Relaxed structures: I41/amd Sn(110) on I4/mcm CuAl2(110)

6 cells of Sn(110) on 4 of CuAl2(110), with [1-10] along [1-13]; the film is strained by +2.4% and +0.5% in the plane and −0.8% along its normal. The learned potential PET-MAD placed the film on the substrate, for up to three pairs of terminations. DFT then relaxed up to 6 Å on each side of the interface, with the rest of the substrate held and the rest of the film rigid, and the same atoms of each slab alone.

The strained slab of I41/amd Sn(110) alone (Sn36), relaxed in r2SCAN+rVV10:
36
Lattice="7.1868 4.2355 0 -4.7912 8.4711 0 0 0 24" pbc="T T F"
Sn 1.413 3.757 6.902
Sn 5.803 4.461 6.901
Sn -0.183 6.579 6.903
Sn 4.209 7.287 6.903
Sn -1.782 9.402 6.9
Sn 2.611 10.108 6.902
Sn 0.568 1.382 8.823
Sn -1.027 4.206 8.827
Sn 3.364 4.913 8.825
Sn -2.624 7.03 8.824
Sn 1.767 7.736 8.826
Sn 0.169 10.559 8.823
Sn 2.371 2.593 10.981
Sn 0.774 5.417 10.982
Sn 5.166 6.123 10.982
Sn -0.823 8.241 10.982
Sn 3.569 8.947 10.982
Sn 1.972 11.77 10.981
Sn 0.056 2.792 13
Sn 4.448 3.498 13
Sn -1.542 5.616 13
Sn 2.85 6.322 13
Sn -3.138 8.44 13
Sn 1.253 9.146 13
Sn 1.458 4.556 15.087
Sn 5.851 5.262 15.087
Sn -0.139 7.38 15.087
Sn 4.253 8.086 15.087
Sn -1.736 10.204 15.087
Sn 2.656 10.91 15.087
Sn 0.859 1.379 17.06
Sn -0.739 4.203 17.06
Sn 3.653 4.909 17.06
Sn -2.336 7.027 17.06
Sn 2.056 7.733 17.06
Sn 0.459 10.556 17.06

The interface (Al48Cu24Sn36), relaxed in r2SCAN+rVV10:
108
Lattice="7.1868 4.2355 0 -4.7912 8.4711 0 0 0 38.4" pbc="T T F"
Al -0.003 2.121 7.691
Al -2.399 6.357 7.691
Al 2.392 6.357 7.691
Al -0.003 10.592 7.691
Cu -1.198 4.237 8.129
Cu 1.199 4.236 8.126
Cu 3.593 4.237 8.129
Cu 5.99 4.236 8.126
Cu -3.594 8.473 8.129
Cu -1.197 8.471 8.126
Cu 1.197 8.473 8.129
Cu 3.594 8.471 8.126
Al 2.395 2.119 8.839
Al 0 6.355 8.839
Al 4.791 6.355 8.839
Al 2.395 10.59 8.839
Al -0.001 0.754 10.232
Al -0.002 3.489 10.23
Al 4.79 3.489 10.23
Al -2.397 4.99 10.232
Al 2.394 4.99 10.232
Al -2.397 7.725 10.23
Al 2.394 7.725 10.23
Al -0.001 9.226 10.232
Al 2.396 2.118 11.565
Al 0 6.354 11.565
Al 4.791 6.354 11.565
Al 2.396 10.589 11.565
Cu -1.198 4.236 12.317
Cu 1.198 4.236 12.317
Cu 3.593 4.236 12.317
Cu 5.989 4.236 12.317
Cu -3.593 8.471 12.317
Cu -1.198 8.471 12.317
Cu 1.198 8.471 12.317
Cu 3.593 8.471 12.317
Al 0 2.118 13.087
Al -2.396 6.353 13.087
Al 2.396 6.353 13.087
Al 0 10.589 13.087
Al 2.384 3.465 14.429
Al -0.002 5.002 14.436
Al 4.802 5.007 14.422
Al -0.007 7.712 14.444
Al 4.772 7.703 14.432
Al -2.388 9.235 14.43
Al 2.394 9.233 14.443
Al 2.395 11.937 14.432
Al -0.011 2.127 15.826
Al -2.4 6.352 15.809
Al 2.378 6.359 15.823
Al -0.003 10.597 15.82
Cu -1.206 4.223 16.526
Cu 3.593 4.242 16.507
Cu 5.986 4.253 16.547
Cu -3.595 8.486 16.522
Cu 1.195 4.236 16.559
Cu -1.205 8.472 16.572
Cu 1.186 8.477 16.577
Cu 3.581 8.475 16.559
Al 2.409 2.128 17.406
Al -0.025 6.338 17.435
Al 4.766 6.367 17.398
Al 2.398 10.61 17.42
Al 0.09 0.817 18.614
Al -2.347 4.967 18.638
Al 2.471 4.969 18.637
Al -2.475 7.621 18.617
Al 2.323 7.646 18.64
Al 0.044 9.364 18.619
Al -0.007 3.516 18.678
Al 4.789 3.582 18.675
Sn 5.127 6.135 20.335
Sn 2.405 2.584 20.37
Sn 0.388 5.772 20.433
Sn 2.145 11.439 20.513
Sn -1.08 8.329 20.913
Sn 3.343 8.711 20.995
Sn 0.117 2.505 22.474
Sn 4.503 3.311 22.543
Sn 2.734 5.977 22.527
Sn -1.54 5.115 22.769
Sn -3.322 8.238 22.84
Sn 1.013 8.918 22.908
Sn 1.585 4.063 24.686
Sn 5.989 4.824 24.666
Sn -0.01 6.812 24.728
Sn 4.361 7.465 24.706
Sn -1.605 9.864 24.682
Sn 2.832 10.385 24.739
Sn 0.958 1.049 26.736
Sn -0.639 3.873 26.736
Sn 3.753 4.579 26.736
Sn -2.236 6.697 26.736
Sn 2.156 7.403 26.736
Sn 0.559 10.226 26.736
Sn 2.361 2.813 28.823
Sn 0.764 5.637 28.823
Sn 5.156 6.343 28.823
Sn -0.833 8.461 28.823
Sn 3.559 9.167 28.823
Sn 1.962 11.99 28.823
Sn 0.164 2.46 30.796
Sn 4.556 3.166 30.796
Sn -1.433 5.284 30.796
Sn 2.959 5.99 30.796
Sn -3.03 8.107 30.796
Sn 1.362 8.813 30.796
